Relaxed structures: Fm-3m SrO(100) on Pmc21 AlGaN2(010) [wurtzite (10-10)]

6 cells of SrO(100) on 5 of AlGaN2(010), with [001] along [001]; the film is strained by +1.7% and −1.2% in the plane and +0.1% along its normal. The learned potential PET-MAD placed the film on the substrate, for up to three pairs of terminations. DFT then relaxed up to 6 Å on each side of the interface, with the rest of the substrate held and the rest of the film rigid, and the same atoms of each slab alone.

The interface (40 Al, 40 Ga, 80 N, 42 O and 42 Sr atoms), relaxed in r2SCAN+rVV10:
244
Lattice="0 5.0877 0 -15.7073 0 0 0 0 51.2" pbc="T T F"
N -12.566 1.965 6.634
N -9.424 1.965 6.634
N -6.283 1.965 6.634
N -3.141 1.965 6.634
N 0 1.965 6.634
Ga -12.566 0.17 6.848
Ga -9.425 0.17 6.848
Ga -6.283 0.17 6.848
Ga -3.142 0.17 6.848
Ga 0 0.17 6.848
Al -14.135 2.531 7.396
Al -10.994 2.531 7.396
Al -7.853 2.531 7.396
Al -4.711 2.531 7.396
Al -1.57 2.531 7.396
N -14.136 4.422 7.503
N -10.995 4.422 7.503
N -7.853 4.422 7.503
N -4.712 4.422 7.503
N -1.57 4.422 7.503
N -14.137 1.895 9.238
N -10.995 1.895 9.238
N -7.854 1.895 9.238
N -4.713 1.895 9.238
N -1.571 1.895 9.238
Al -14.136 0.012 9.322
Al -10.995 0.012 9.322
Al -7.854 0.012 9.322
Al -4.712 0.012 9.322
Al -1.571 0.012 9.322
N -12.566 4.499 10.147
N -9.425 4.499 10.147
N -6.283 4.499 10.147
N -3.142 4.499 10.147
N 0 4.499 10.147
Ga -12.566 2.53 10.166
Ga -9.425 2.53 10.166
Ga -6.283 2.53 10.166
Ga -3.142 2.53 10.166
Ga -0.001 2.53 10.166
Ga -12.566 0.002 12.005
Ga -9.424 0.002 12.005
Ga -6.283 0.002 12.005
Ga -3.142 0.002 12.005
Ga 0 0.002 12.005
N -12.566 1.963 12.034
N -9.424 1.963 12.034
N -6.283 1.963 12.034
N -3.142 1.963 12.034
N 0 1.963 12.034
Al -14.137 2.544 12.906
Al -10.995 2.544 12.906
Al -7.854 2.544 12.906
Al -4.712 2.544 12.906
Al -1.571 2.544 12.906
N -14.137 4.433 12.944
N -10.995 4.433 12.944
N -7.854 4.433 12.944
N -4.712 4.433 12.944
N -1.571 4.433 12.944
Al -14.137 0 14.709
Al -10.995 0 14.709
Al -7.854 0 14.709
Al -4.712 0 14.709
Al -1.571 0 14.709
N -14.137 1.889 14.672
N -10.995 1.889 14.672
N -7.854 1.889 14.672
N -4.712 1.889 14.672
N -1.571 1.889 14.672
Ga -12.566 2.546 15.61
Ga -9.424 2.546 15.61
Ga -6.283 2.546 15.61
Ga -3.142 2.546 15.61
Ga 0 2.546 15.61
N -12.566 4.507 15.581
N -9.424 4.507 15.581
N -6.283 4.507 15.581
N -3.142 4.507 15.581
N 0 4.507 15.581
Ga -12.566 0.002 17.44
Ga -9.424 0.002 17.44
Ga -6.283 0.002 17.44
Ga -3.142 0.002 17.44
Ga 0 0.002 17.44
N -12.566 1.963 17.47
N -9.424 1.963 17.47
N -6.283 1.963 17.47
N -3.142 1.963 17.47
N 0 1.963 17.47
Al -14.137 2.544 18.341
Al -10.995 2.544 18.341
Al -7.854 2.544 18.341
Al -4.712 2.544 18.341
Al -1.571 2.544 18.341
N -14.137 4.433 18.379
N -10.995 4.433 18.379
N -7.854 4.433 18.379
N -4.712 4.433 18.379
N -1.571 4.433 18.379
Al -14.137 0 20.144
Al -10.995 0 20.144
Al -7.854 0 20.144
Al -4.712 0 20.144
Al -1.571 0 20.144
N -14.137 1.889 20.107
N -10.995 1.889 20.107
N -7.854 1.889 20.107
N -4.712 1.889 20.107
N -1.571 1.889 20.107
Ga -12.566 2.546 21.045
Ga -9.424 2.546 21.045
Ga -6.283 2.546 21.045
Ga -3.142 2.546 21.045
Ga 0 2.546 21.045
N -12.566 4.507 21.016
N -9.424 4.507 21.016
N -6.283 4.507 21.016
N -3.142 4.507 21.016
N 0 4.507 21.016
N -15.688 1.95 22.896
N -12.597 1.961 22.912
N -9.394 1.961 22.912
N -6.302 1.95 22.896
N -3.142 1.958 22.909
Ga -15.694 5.076 22.885
Ga -12.59 5.082 22.879
Ga -9.4 5.082 22.879
Ga -6.296 5.076 22.885
Ga -3.142 5.078 22.878
Al -4.746 2.545 23.731
Al -1.537 2.545 23.731
Al -10.995 2.55 23.673
Al -14.171 2.556 23.809
Al -7.819 2.556 23.808
N -14.134 4.447 23.848
N -10.995 4.429 23.757
N -7.856 4.447 23.848
N -4.722 4.429 23.778
N -1.561 4.429 23.778
N -10.995 1.864 25.462
N -4.752 1.862 25.519
N -1.531 1.862 25.518
Al -10.995 5.069 25.541
Al -4.73 5.058 25.594
Al -1.553 5.058 25.593
N -14.172 1.901 25.661
N -7.818 1.901 25.66
Al -14.156 5.078 25.701
Al -7.834 5.079 25.701
Ga -3.141 2.676 25.991
Ga -12.537 2.702 26.145
Ga -9.453 2.702 26.143
N -3.141 4.452 26.343
N -12.519 4.506 26.425
N -9.471 4.506 26.425
N -6.261 4.515 26.442
N -0.022 4.514 26.442
Ga -6.189 2.632 26.61
Ga -0.095 2.632 26.61
O -5.869 2.358 28.495
O -0.418 2.358 28.495
Sr -10.999 4.931 28.851
Sr -5.816 4.972 28.943
Sr -0.474 4.971 28.941
O -10.999 2.388 29.114
Sr -3.145 2.465 29.118
Sr -13.547 2.432 29.201
Sr -8.45 2.432 29.201
O -13.692 5.006 29.372
O -8.303 5.005 29.372
O -3.144 5.066 29.375
O -3.145 2.453 31.628
O -13.668 2.432 31.692
Sr -10.998 2.416 31.68
O -8.329 2.432 31.692
Sr -13.591 4.973 31.726
O -10.998 4.955 31.738
Sr -8.406 4.973 31.726
O -5.755 4.963 31.726
Sr -3.145 4.988 31.712
O -0.534 4.963 31.726
Sr -5.778 2.425 31.77
Sr -0.512 2.425 31.77
Sr -13.616 2.429 34.285
O -10.998 2.429 34.285
Sr -8.381 2.429 34.285
O -5.763 2.429 34.285
Sr -3.145 2.429 34.285
O -0.527 2.429 34.285
O -13.616 4.973 34.285
Sr -10.998 4.973 34.285
O -8.381 4.973 34.285
Sr -5.763 4.973 34.285
O -3.145 4.973 34.285
Sr -0.527 4.973 34.285
O -13.616 2.429 36.863
Sr -10.998 2.429 36.863
O -8.381 2.429 36.863
Sr -5.763 2.429 36.863
O -3.145 2.429 36.863
Sr -0.527 2.429 36.863
Sr -13.616 4.973 36.863
O -10.998 4.973 36.863
Sr -8.381 4.973 36.863
O -5.763 4.973 36.863
Sr -3.145 4.973 36.863
O -0.527 4.973 36.863
Sr -13.616 2.429 39.441
O -10.998 2.429 39.441
Sr -8.381 2.429 39.441
O -5.763 2.429 39.441
Sr -3.145 2.429 39.441
O -0.527 2.429 39.441
O -13.616 4.973 39.441
Sr -10.998 4.973 39.441
O -8.381 4.973 39.441
Sr -5.763 4.973 39.441
O -3.145 4.973 39.441
Sr -0.527 4.973 39.441
O -13.62 2.427 42.018
Sr -10.997 2.429 42.018
O -8.384 2.427 42.018
Sr -5.761 2.429 42.018
O -3.149 2.427 42.018
Sr -0.525 2.429 42.018
Sr -13.614 4.973 42.018
O -11.002 4.971 42.018
Sr -8.379 4.973 42.018
O -5.766 4.971 42.018
Sr -3.143 4.973 42.018
O -0.531 4.971 42.018
O -11 2.422 44.496
O -5.764 2.422 44.496
O -0.528 2.422 44.496
O -13.618 4.966 44.496
O -8.382 4.966 44.496
O -3.146 4.966 44.496
Sr -13.618 2.426 44.564
Sr -8.382 2.426 44.564
Sr -3.146 2.426 44.564
Sr -11 4.97 44.564
Sr -5.764 4.97 44.564
Sr -0.528 4.97 44.564

The strained slab of Fm-3m SrO(100) alone (42 O and 42 Sr atoms), relaxed in r2SCAN+rVV10:
84
Lattice="0 5.0877 0 -15.7073 0 0 0 0 28.8" pbc="T T F"
Sr -13.616 2.432 6.714
Sr -8.38 2.432 6.714
Sr -3.145 2.432 6.714
Sr -10.998 4.976 6.714
Sr -5.763 4.976 6.714
Sr -0.527 4.976 6.714
O -10.998 2.431 6.772
O -5.762 2.431 6.772
O -0.526 2.431 6.772
O -13.616 4.975 6.772
O -8.38 4.975 6.772
O -3.144 4.975 6.772
O -13.616 2.433 9.23
O -8.38 2.433 9.23
O -3.145 2.433 9.23
O -10.998 4.977 9.23
O -5.763 4.977 9.23
O -0.527 4.977 9.23
Sr -10.998 2.433 9.255
Sr -5.762 2.433 9.255
Sr -0.526 2.433 9.255
Sr -13.616 4.977 9.255
Sr -8.38 4.977 9.255
Sr -3.144 4.977 9.255
Sr -13.615 2.434 11.823
O -10.997 2.434 11.823
Sr -8.38 2.434 11.823
O -5.762 2.434 11.823
Sr -3.144 2.434 11.823
O -0.526 2.434 11.823
O -13.615 4.978 11.823
Sr -10.997 4.978 11.823
O -8.38 4.978 11.823
Sr -5.762 4.978 11.823
O -3.144 4.978 11.823
Sr -0.526 4.978 11.823
O -13.615 2.434 14.4
Sr -10.997 2.434 14.4
O -8.38 2.434 14.4
Sr -5.762 2.434 14.4
O -3.144 2.434 14.4
Sr -0.526 2.434 14.4
Sr -13.615 4.978 14.4
O -10.997 4.978 14.4
Sr -8.38 4.978 14.4
O -5.762 4.978 14.4
Sr -3.144 4.978 14.4
O -0.526 4.978 14.4
Sr -13.615 2.434 16.978
O -10.997 2.434 16.978
Sr -8.38 2.434 16.978
O -5.762 2.434 16.978
Sr -3.144 2.434 16.978
O -0.526 2.434 16.978
O -13.615 4.978 16.978
Sr -10.997 4.978 16.978
O -8.38 4.978 16.978
Sr -5.762 4.978 16.978
O -3.144 4.978 16.978
Sr -0.526 4.978 16.978
O -13.619 2.433 19.555
Sr -10.995 2.434 19.556
O -8.383 2.433 19.555
Sr -5.76 2.434 19.556
O -3.148 2.433 19.555
Sr -0.524 2.434 19.556
Sr -13.613 4.978 19.556
O -11.001 4.977 19.555
Sr -8.378 4.978 19.556
O -5.765 4.977 19.555
Sr -3.142 4.978 19.556
O -0.53 4.977 19.555
O -10.999 2.427 22.033
O -5.763 2.427 22.033
O -0.527 2.427 22.033
O -13.617 4.971 22.033
O -8.381 4.971 22.033
O -3.145 4.971 22.033
Sr -13.617 2.431 22.102
Sr -8.381 2.431 22.102
Sr -3.145 2.431 22.102
Sr -10.999 4.975 22.102
Sr -5.763 4.975 22.102
Sr -0.527 4.975 22.102
